Relaxed surfaces of Ge4Ru8Al3Si3 (P4mm)

Miller indices refer to the conventional cell with roughly a = 4.2 Å, c = 14.2 Å. A slab's termination, or an adsorbate's site, needn't be the most stable one. Unless it was free, the lattice is the bulk crystal's, which may come from another functional.

A (001) slab (3 Al, 4 Ge, 8 Ru and 3 Si atoms), relaxed in RPBE with the first 10 atoms held:
18
Lattice="4.2268 0 0 0 4.2268 0 0 0 26.3765" pbc="T T F"
Ge 0 0 5.996
Ge 2.113 2.113 5.982
Ru 2.113 0 7.434
Ru 0 2.113 7.434
Al 0 0 8.97
Al 2.113 2.113 8.964
Ru 2.113 0 10.554
Ru 0 2.113 10.554
Si 0 0 11.941
Si 2.113 2.113 11.906
Ru 2.113 0 13.381
Ru 0 2.113 13.381
Al 0 0 14.866
Si 2.113 2.113 14.983
Ru 2.113 0 16.363
Ru 0 2.113 16.363
Ge 0 0 17.772
Ge 2.113 2.113 18.24

A (001) slab (3 Al, 4 Ge, 8 Ru and 3 Si atoms), relaxed in RPBE with the first 10 atoms held:
18
Lattice="4.2268 0 0 0 4.2268 0 0 0 26.3765" pbc="T T F"
Ge 2.113 2.113 5.621
Ge 0 0 6.096
Ru 2.113 0 7.499
Ru 0 2.113 7.499
Si 2.113 2.113 8.883
Al 0 0 9
Ru 2.113 0 10.48
Ru 0 2.113 10.48
Si 0 0 11.936
Si 2.113 2.113 11.97
Ru 2.113 0 13.326
Ru 0 2.113 13.326
Al 0 0 14.889
Al 2.113 2.113 14.949
Ru 2.113 0 16.452
Ru 0 2.113 16.452
Ge 0 0 17.755
Ge 2.113 2.113 18.104

A (001) slab with CO added as an adsorbate (12 Al, 1 C, 16 Ge, 1 O, 32 Ru and 12 Si atoms), relaxed in RPBE with the first 40 atoms held:
74
Lattice="8.4537 0 0 0 8.4537 0 0 0 26.3765" pbc="T T F"
Ge 2.113 2.113 5.621
Ge 6.34 2.113 5.621
Ge 2.113 6.34 5.621
Ge 6.34 6.34 5.621
Ge 0 0 6.096
Ge 4.227 0 6.096
Ge 0 4.227 6.096
Ge 4.227 4.227 6.096
Ru 2.113 0 7.499
Ru 6.34 0 7.499
Ru 0 2.113 7.499
Ru 4.227 2.113 7.499
Ru 2.113 4.227 7.499
Ru 6.34 4.227 7.499
Ru 0 6.34 7.499
Ru 4.227 6.34 7.499
Si 2.113 2.113 8.883
Si 6.34 2.113 8.883
Si 2.113 6.34 8.883
Si 6.34 6.34 8.883
Al 0 0 9
Al 4.227 0 9
Al 0 4.227 9
Al 4.227 4.227 9
Ru 2.113 0 10.48
Ru 6.34 0 10.48
Ru 0 2.113 10.48
Ru 4.227 2.113 10.48
Ru 2.113 4.227 10.48
Ru 6.34 4.227 10.48
Ru 0 6.34 10.48
Ru 4.227 6.34 10.48
Si 0 0 11.936
Si 4.227 0 11.936
Si 0 4.227 11.936
Si 4.227 4.227 11.936
Si 2.113 2.113 11.97
Si 6.34 2.113 11.97
Si 2.113 6.34 11.97
Si 6.34 6.34 11.97
Ru 4.229 2.113 13.329
Ru 8.452 2.115 13.32
Ru 2.113 4.228 13.329
Ru 6.34 4.229 13.326
Ru 4.23 6.34 13.326
Ru 8.452 6.339 13.33
Ru 2.115 8.452 13.32
Ru 6.339 8.452 13.33
Al 4.239 0.005 14.898
Al 2.121 2.121 14.925
Al 6.329 2.105 14.943
Al 0.006 4.239 14.898
Al 4.221 4.22 14.885
Al 2.106 6.328 14.942
Al 8.447 8.447 14.894
Al 6.35 6.349 14.957
Ru 8.447 2.108 16.419
Ru 6.336 4.227 16.429
Ru 4.227 6.336 16.428
Ru 2.108 8.447 16.418
Ru 6.356 0.002 16.504
Ru 4.233 2.113 16.497
Ru 2.114 4.233 16.496
Ru 0.003 6.356 16.504
Ge 4.248 4.248 17.76
Ge 8.42 4.215 17.772
Ge 4.215 8.42 17.771
Ge 0.037 0.037 17.851
Ge 2.056 2.056 17.902
Ge 6.375 2.122 18.128
Ge 6.349 6.349 18.111
Ge 2.123 6.374 18.128
C 1.008 1.001 19.642
O 1.006 0.995 20.813

A (001) slab with CO added as an adsorbate (12 Al, 1 C, 16 Ge, 1 O, 32 Ru and 12 Si atoms), relaxed in RPBE with the first 40 atoms held:
74
Lattice="8.4537 0 0 0 8.4537 0 0 0 26.3765" pbc="T T F"
Ge 0 0 5.996
Ge 4.227 0 5.996
Ge 2.113 2.113 5.982
Ge 6.34 2.113 5.982
Ge 0 4.227 5.996
Ge 4.227 4.227 5.996
Ge 2.113 6.34 5.982
Ge 6.34 6.34 5.982
Ru 2.113 0 7.434
Ru 6.34 0 7.434
Ru 0 2.113 7.434
Ru 4.227 2.113 7.434
Ru 2.113 4.227 7.434
Ru 6.34 4.227 7.434
Ru 0 6.34 7.434
Ru 4.227 6.34 7.434
Al 0 0 8.97
Al 4.227 0 8.97
Al 2.113 2.113 8.964
Al 6.34 2.113 8.964
Al 0 4.227 8.97
Al 4.227 4.227 8.97
Al 2.113 6.34 8.964
Al 6.34 6.34 8.964
Ru 2.113 0 10.554
Ru 6.34 0 10.554
Ru 0 2.113 10.554
Ru 4.227 2.113 10.554
Ru 2.113 4.227 10.554
Ru 6.34 4.227 10.554
Ru 0 6.34 10.554
Ru 4.227 6.34 10.554
Si 0 0 11.941
Si 4.227 0 11.941
Si 2.113 2.113 11.906
Si 6.34 2.113 11.906
Si 0 4.227 11.941
Si 4.227 4.227 11.941
Si 2.113 6.34 11.906
Si 6.34 6.34 11.906
Ru 4.223 2.109 13.364
Ru 8.445 2.111 13.396
Ru 2.109 4.223 13.364
Ru 6.338 4.224 13.395
Ru 4.224 6.338 13.395
Ru 8.445 6.335 13.384
Ru 2.111 8.445 13.396
Ru 6.335 8.445 13.384
Al 0.005 0.005 14.879
Al 4.238 4.238 14.864
Al 8.437 4.217 14.881
Si 6.34 6.34 14.947
Al 4.217 8.437 14.881
Si 2.108 2.108 14.984
Si 6.363 2.129 14.974
Si 2.129 6.363 14.974
Ru 4.238 2.114 16.302
Ru 2.114 4.238 16.302
Ru 2.109 0.007 16.417
Ru 6.344 0.012 16.358
Ru 0.007 2.109 16.417
Ru 6.337 4.223 16.422
Ru 0.012 6.344 16.358
Ru 4.223 6.337 16.422
Ge 4.227 0.059 17.817
Ge 0.059 4.227 17.817
Ge 4.167 4.167 17.786
Ge 8.436 8.436 17.806
Ge 6.396 6.396 17.916
Ge 6.309 2.125 18.235
Ge 2.18 2.18 18.227
Ge 2.125 6.309 18.235
C 7.463 7.463 19.589
O 7.49 7.49 20.76

A (001) slab (12 Al, 16 Ge, 32 Ru and 12 Si atoms), relaxed in RPBE with the first 40 atoms held:
72
Lattice="8.4537 0 0 0 8.4537 0 0 0 26.3765" pbc="T T F"
Ge 2.113 2.113 5.621
Ge 6.34 2.113 5.621
Ge 2.113 6.34 5.621
Ge 6.34 6.34 5.621
Ge 0 0 6.096
Ge 4.227 0 6.096
Ge 0 4.227 6.096
Ge 4.227 4.227 6.096
Ru 2.113 0 7.499
Ru 6.34 0 7.499
Ru 0 2.113 7.499
Ru 4.227 2.113 7.499
Ru 2.113 4.227 7.499
Ru 6.34 4.227 7.499
Ru 0 6.34 7.499
Ru 4.227 6.34 7.499
Si 2.113 2.113 8.883
Si 6.34 2.113 8.883
Si 2.113 6.34 8.883
Si 6.34 6.34 8.883
Al 0 0 9
Al 4.227 0 9
Al 0 4.227 9
Al 4.227 4.227 9
Ru 2.113 0 10.48
Ru 6.34 0 10.48
Ru 0 2.113 10.48
Ru 4.227 2.113 10.48
Ru 2.113 4.227 10.48
Ru 6.34 4.227 10.48
Ru 0 6.34 10.48
Ru 4.227 6.34 10.48
Si 0 0 11.936
Si 4.227 0 11.936
Si 0 4.227 11.936
Si 4.227 4.227 11.936
Si 2.113 2.113 11.97
Si 6.34 2.113 11.97
Si 2.113 6.34 11.97
Si 6.34 6.34 11.97
Ru 2.113 0 13.328
Ru 6.34 0 13.327
Ru 0 2.113 13.328
Ru 4.227 2.113 13.326
Ru 2.113 4.227 13.326
Ru 6.34 4.226 13.328
Ru 0 6.34 13.327
Ru 4.227 6.34 13.328
Al 0.001 0.001 14.887
Al 2.112 2.112 14.946
Al 6.342 2.113 14.949
Al -0.001 4.225 14.888
Al 4.227 4.226 14.887
Al 2.114 6.342 14.948
Al 6.339 6.339 14.945
Al 4.225 8.453 14.888
Ru 2.112 0 16.462
Ru 0.001 2.112 16.463
Ru 4.226 2.112 16.454
Ru 2.113 4.226 16.454
Ru 6.34 4.227 16.458
Ru 4.228 6.339 16.458
Ru 8.452 6.341 16.45
Ru 6.341 8.451 16.451
Ge 4.23 -0.001 17.753
Ge 0 4.23 17.754
Ge 4.225 4.224 17.751
Ge 8.45 8.45 17.756
Ge 2.115 2.114 18.107
Ge 6.34 2.112 18.092
Ge 2.113 6.339 18.092
Ge 6.344 6.343 18.117
